Relaxed structures from a DFT study of the aqueous cleavage of the Sn-O bond of Sn(CH3)(OH)2-OSn(OH)2CH3 (a cluster model of a tin-oxo resist) by NH3; 3 further explicit waters

They can include metastable forms and fragments. Learned potentials proposed many of the starting structures.

The reactants' complex (2 C, 19 H, 1 N, 8 O and 2 Sn atoms, singlet), relaxed in B3LYP-D4 in a continuum of water:
32
pbc="F F F"
C -0.018 3.439 2.004
Sn -0.187 1.772 0.701
O 1.23 1.856 -0.734
O -1.938 1.58 -0.28
O 0.061 -0.016 1.514
Sn -0.473 -1.78 0.686
C -1.03 -3.393 1.976
O -2.423 -0.999 0.264
O -0.377 -1.957 -1.357
N 3.151 -0.097 -0.048
O 1.614 -2.185 0.634
O 0.506 0.195 -2.785
O -1.879 1.623 -2.966
H -0.683 3.276 2.863
H 1.028 3.509 2.331
H -0.313 4.339 1.449
H 0.972 1.295 -1.512
H -2.234 0.635 -0.117
H -2.112 -3.363 2.159
H -0.752 -4.338 1.487
H -0.477 -3.287 2.92
H -2.975 -1.038 1.06
H -1.283 -1.964 -1.704
H 2.509 0.698 -0.284
H 2.561 -0.96 0.205
H 3.742 0.165 0.746
H 3.752 -0.303 -0.851
H 1.806 -2.982 0.117
H 0.224 -0.599 -2.26
H -0.335 0.666 -2.985
H -1.754 2.536 -3.264
H -1.914 1.676 -1.97

The products' complex (2 C, 19 H, 1 N, 8 O and 2 Sn atoms, singlet), relaxed in B3LYP-D4 in a continuum of water:
32
pbc="F F F"
C 3.927 -0.561 2.357
Sn 2.226 -0.541 1.088
O 1.842 -2.308 0.229
O 2.388 0.742 -0.441
O 0.559 -0.02 2.083
Sn -1.364 0.887 -1.412
C -2.665 2.073 -2.614
O -2.206 -1.022 -1.473
O 0.39 0.205 -2.199
N 0.001 2.627 -0.786
O -1.562 0.765 0.61
O -0.973 -2.175 2.736
O -0.858 -2.842 0.016
H 3.68 -1.149 3.251
H 4.166 0.476 2.63
H 4.762 -1.019 1.811
H 0.871 -2.462 0.103
H 1.734 0.492 -1.145
H -3.274 2.699 -1.947
H -2.049 2.705 -3.269
H -3.308 1.41 -3.208
H -2.376 -1.314 -2.381
H 0.316 -0.736 -2.425
H 0.873 2.254 -0.387
H -0.441 3.227 -0.085
H 0.258 3.22 -1.58
H -2.16 0.037 0.84
H -0.158 0.326 1.484
H -1.795 -1.823 3.107
H -0.396 -1.38 2.588
H -1.053 -2.617 0.952
H -1.356 -2.178 -0.531

An intermediate (2 C, 19 H, 1 N, 8 O and 2 Sn atoms, singlet), relaxed in B3LYP-D4 in a continuum of water:
32
pbc="F F F"
C -1.128 -2.846 3.003
Sn -0.951 -1.228 1.64
O 0.178 0.322 2.278
O -2.744 -0.43 1.239
O -0.14 -1.677 -0.115
Sn 0.919 -0.508 -1.351
C 2.543 -1.324 -2.468
O 1.967 0.425 0.242
O 0.045 1.283 -1.729
N -0.649 -1.174 -2.934
O -0.773 2.781 1.797
O -2.272 1.8 -0.354
O 1.47 3.084 0.088
H -1.564 -2.463 3.935
H -0.125 -3.255 3.183
H -1.782 -3.605 2.552
H 0.929 0.404 1.628
H -2.638 0.344 0.632
H 2.655 -0.731 -3.386
H 3.458 -1.272 -1.864
H 2.301 -2.366 -2.718
H 2.825 0.004 0.406
H 0.521 2 -1.262
H -0.656 -2.19 -3.055
H -1.593 -0.896 -2.649
H -0.476 -0.759 -3.854
H -1.009 3.257 2.607
H -0.477 1.871 2.083
H -1.872 2.287 0.399
H -1.487 1.556 -0.907
H 0.717 3.142 0.714
H 1.809 2.164 0.221

An intermediate (2 C, 19 H, 1 N, 8 O and 2 Sn atoms, singlet), relaxed in B3LYP-D4 in a continuum of water:
32
pbc="F F F"
C 2.472 0.148 -1.487
Sn 0.542 -0.416 -2.187
O 1.152 -1.598 -3.784
O -0.522 -1.944 -1.35
O -0.461 0.757 -0.604
Sn -0.432 0.504 1.524
C -2.323 1.376 1.975
O -0.155 -1.483 1.316
O 1.315 1.512 1.582
N 0.113 0.064 3.712
O -0.639 0.735 -3.388
O 2.424 -2.077 1.921
O -2.793 1.534 -2.015
H 3.226 -0.2 -2.204
H 2.625 -0.324 -0.507
H 2.506 1.241 -1.385
H 0.403 -2.015 -4.237
H -0.275 -2.79 -1.757
H -2.837 1.618 1.036
H -2.903 0.649 2.56
H -2.147 2.285 2.566
H -0.313 -1.753 0.376
H 1.525 1.857 0.701
H 0.175 0.917 4.276
H -2.123 1.23 -2.682
H -0.609 0.413 -4.303
H -1.344 1.062 -0.906
H -0.575 -0.547 4.161
H 2.924 -1.305 1.619
H 1.483 -1.868 1.682
H -3.454 0.827 -1.98
H 1.021 -0.408 3.77

A reactant or product on its own (1 C, 7 H, 1 N, 2 O and 1 Sn atoms, singlet), relaxed in B3LYP-D4 in a continuum of water:
12
pbc="F F F"
C -1.82 0.054 -0.663
Sn 0.204 -0.024 -0.018
N 0.657 -0.731 1.84
O 1.018 1.804 -0.36
O 1.394 -1.251 -1.096
H -2.243 -0.958 -0.607
H -2.37 0.738 -0.002
H -1.838 0.422 -1.698
H 1.645 -0.591 2.069
H 0.107 -0.269 2.568
H 1.912 1.869 0.013
H 1.335 -1.064 -2.046
